Relaxed surfaces of Ba5In2NbO10 (P4/mmm)

Miller indices refer to the conventional cell with roughly a = 4.2 Å, c = 17.6 Å. A slab's termination, or an adsorbate's site, needn't be the most stable one. Unless it was free, the lattice is the bulk crystal's, which may come from another functional.

A (001) slab with Ba3In2O6 beyond the crystal's formula (8 Ba, 4 In, 1 Nb and 16 O atoms), relaxed in r2SCAN:
29
Lattice="4.2049 0 0 0 4.2049 0 0 0 41.7013" pbc="T T F"
O 0 0 7.885
Ba 2.102 2.102 8.189
In 0 0 9.944
O 2.102 0 10.341
O 0 2.102 10.341
Ba 2.102 2.102 12.107
O 2.102 0 14.026
O 0 2.102 14.026
In 0 0 14.318
Ba 2.102 2.102 16
O 0 0 16.434
Ba 0 0 18.925
O 2.102 2.102 18.886
O 2.102 0 20.851
O 0 2.102 20.851
Nb 2.102 2.102 20.851
Ba 0 0 22.776
O 2.102 2.102 22.815
O 0 0 25.267
Ba 2.102 2.102 25.701
In 0 0 27.383
O 2.102 0 27.676
O 0 2.102 27.676
Ba 2.102 2.102 29.595
O 2.102 0 31.36
O 0 2.102 31.36
In 0 0 31.757
Ba 2.102 2.102 33.512
O 0 0 33.817

A (001) slab with Ba5In2O8 beyond the crystal's formula (10 Ba, 4 In, 1 Nb and 18 O atoms), relaxed in r2SCAN:
33
Lattice="4.2049 0 0 0 4.2049 0 0 0 46.6997" pbc="T T F"
Ba 0.202 4.199 7.923
O 1.726 2.096 8.134
O 4.188 4.199 10.369
Ba 2.1 2.097 10.66
In 0 4.199 12.461
O 2.103 4.199 12.845
O 0.011 2.097 12.854
Ba 2.108 2.096 14.599
O 0.007 2.097 16.527
O 2.109 4.199 16.528
In 0.006 4.2 16.818
Ba 2.109 2.096 18.497
O 0.006 4.201 18.934
O 2.111 2.095 21.386
Ba 0.007 4.196 21.422
O 0.008 2.094 23.35
Nb 2.11 2.092 23.35
O 2.11 4.197 23.35
O 2.111 2.095 25.314
Ba 0.007 4.195 25.277
O 0.008 4.199 27.765
Ba 2.11 2.095 28.202
In 0.007 4.198 29.881
O 0.007 2.095 30.171
O 2.11 4.197 30.171
Ba 2.11 2.096 32.102
O 2.109 4.193 33.846
O 0.007 2.101 33.854
In 0.007 4.204 34.239
Ba 2.109 2.104 36.041
O 0.007 0.017 36.332
O 2.11 2.478 38.565
Ba 0.007 4.002 38.776

A (001) slab with Ba2In4O4 beyond the crystal's formula (12 Ba, 8 In, 2 Nb and 24 O atoms), relaxed in r2SCAN:
46
Lattice="5.9467 0 0 0 5.9467 0 0 0 37.4617" pbc="T T F"
In 0.17 0 7.677
In 2.804 2.973 7.677
O 1.487 1.487 8.508
O 1.487 4.46 8.508
Ba 2.915 0 10.027
Ba 0.058 2.973 10.027
O 1.487 1.487 11.898
O 4.46 1.487 11.9
O 1.487 4.46 11.898
O 4.46 4.46 11.9
In 5.94 0 12.202
In 2.98 2.973 12.202
Ba 2.973 0 13.902
Ba 0.001 2.973 13.902
O 0 0 14.319
O 2.974 2.973 14.319
Ba 0 0 16.816
O 2.974 0 16.762
O 0 2.973 16.762
Ba 2.974 2.973 16.816
Nb 2.973 0 18.731
O 1.487 1.487 18.731
O 4.46 1.487 18.731
Nb 0 2.973 18.731
O 1.487 4.46 18.731
O 4.46 4.46 18.731
Ba 0 0 20.645
Ba 2.973 2.973 20.645
O 2.973 0 20.699
O 0 2.973 20.699
O 0 0 23.143
O 2.973 2.973 23.143
Ba 2.974 0 23.56
Ba 5.946 2.973 23.56
In 0.006 0 25.26
In 2.967 2.973 25.26
O 1.487 1.487 25.562
O 4.46 1.487 25.564
O 1.487 4.46 25.562
O 4.46 4.46 25.564
Ba 3.032 0 27.435
Ba 5.889 2.973 27.435
O 4.46 1.487 28.954
O 4.46 4.46 28.954
In 5.777 0 29.784
In 3.143 2.973 29.784

A (001) slab (10 Ba, 4 In, 2 Nb and 20 O atoms), relaxed in r2SCAN:
36
Lattice="5.9467 0 0 0 5.9467 0 0 0 33.168" pbc="T T F"
Ba 2.973 0 8.187
O 1.555 1.419 9.778
O 4.392 1.419 9.778
O 1.555 4.528 9.778
O 4.392 4.528 9.778
In 0 0 10.034
In 2.973 2.973 10.034
Ba 0 2.973 11.584
Ba 2.973 0 11.831
O 0 0 12.157
O 2.973 2.973 12.157
Ba 0 0 14.643
O 2.973 0 14.627
O 0 2.973 14.62
Ba 2.973 2.973 14.643
Nb 2.973 0 16.597
O 1.487 1.487 16.584
O 4.46 1.487 16.584
Nb 0 2.973 16.571
O 1.487 4.46 16.584
O 4.46 4.46 16.584
Ba 0 0 18.525
O 2.973 0 18.548
O 0 2.973 18.541
Ba 2.973 2.973 18.525
O 0 0 21.011
O 2.973 2.973 21.011
Ba 0 2.973 21.337
Ba 2.973 0 21.584
In 0 0 23.134
In 2.973 2.973 23.134
O 1.419 1.555 23.39
O 4.528 1.555 23.39
O 1.419 4.392 23.39
O 4.528 4.392 23.39
Ba 0 2.973 24.981

A (001) slab with In2O2 beyond the crystal's formula (10 Ba, 6 In, 2 Nb and 22 O atoms), relaxed in r2SCAN:
40
Lattice="4.2049 0 0 0 8.4099 0 0 0 37.4617" pbc="T T F"
In 0 6.426 9.591
O 0 0.087 9.847
Ba 2.102 1.757 10.113
O 0 6.27 11.804
O 0 2.13 11.855
O 2.102 4.043 11.938
In 0 0.002 12.07
In 0 4.189 12.129
O 2.102 0.112 12.159
Ba 2.102 6.321 13.68
Ba 2.102 2.104 13.84
O 0 4.25 14.281
O 0 8.349 14.276
Ba 0 4.231 16.699
Ba 0 8.384 16.683
O 2.102 2.105 16.787
O 2.102 6.305 16.801
O 2.102 0 18.731
O 0 2.102 18.724
Nb 2.102 2.099 18.724
O 2.102 4.205 18.731
O 0 6.308 18.738
Nb 2.102 6.311 18.738
O 2.102 2.105 20.661
O 2.102 6.305 20.675
Ba 0 0.025 20.779
Ba 0 4.179 20.762
O 0 0.06 23.186
O 0 4.16 23.181
Ba 2.102 6.306 23.622
Ba 2.102 2.089 23.782
In 0 4.221 25.333
O 2.102 8.298 25.302
In 0 8.408 25.392
O 2.102 4.367 25.524
O 0 6.28 25.607
O 0 2.139 25.658
Ba 2.102 6.653 27.348
O 0 8.323 27.614
In 0 1.984 27.871

A (001) slab with Ba2In2O2 beyond the crystal's formula (12 Ba, 6 In, 2 Nb and 22 O atoms), relaxed in r2SCAN:
42
Lattice="4.2049 0 0 0 8.4099 0 0 0 37.4617" pbc="T T F"
In 0 0.002 7.623
O 0 0 9.855
Ba 2.102 1.913 10.163
Ba 2.102 6.498 10.162
O 2.102 4.205 11.641
O 0 2.127 11.957
O 0 6.283 11.955
In 0 0 12.123
O 2.102 0 12.088
In 0 4.205 12.175
Ba 2.102 2.059 13.949
Ba 2.102 6.351 13.948
O 0 4.207 14.296
O 0 8.408 14.317
Ba 0 0 16.819
O 2.102 2.102 16.761
Ba 0 4.205 16.809
O 2.102 6.308 16.761
O 2.102 0 18.731
O 0 2.107 18.731
Nb 2.102 2.104 18.731
O 2.102 4.205 18.731
O 0 6.303 18.731
Nb 2.102 6.306 18.731
Ba 0 0 20.643
O 2.102 2.102 20.7
Ba 0 4.205 20.653
O 2.102 6.308 20.7
O 0 0.002 23.144
O 0 4.203 23.166
Ba 2.102 2.059 23.513
Ba 2.102 6.351 23.513
In 0 0 25.339
In 0 4.204 25.286
O 2.102 0 25.374
O 0 2.127 25.507
O 0 6.282 25.505
O 2.102 4.205 25.82
Ba 2.102 1.912 27.299
Ba 2.102 6.497 27.298
O 0 0 27.607
In 0 8.408 29.839
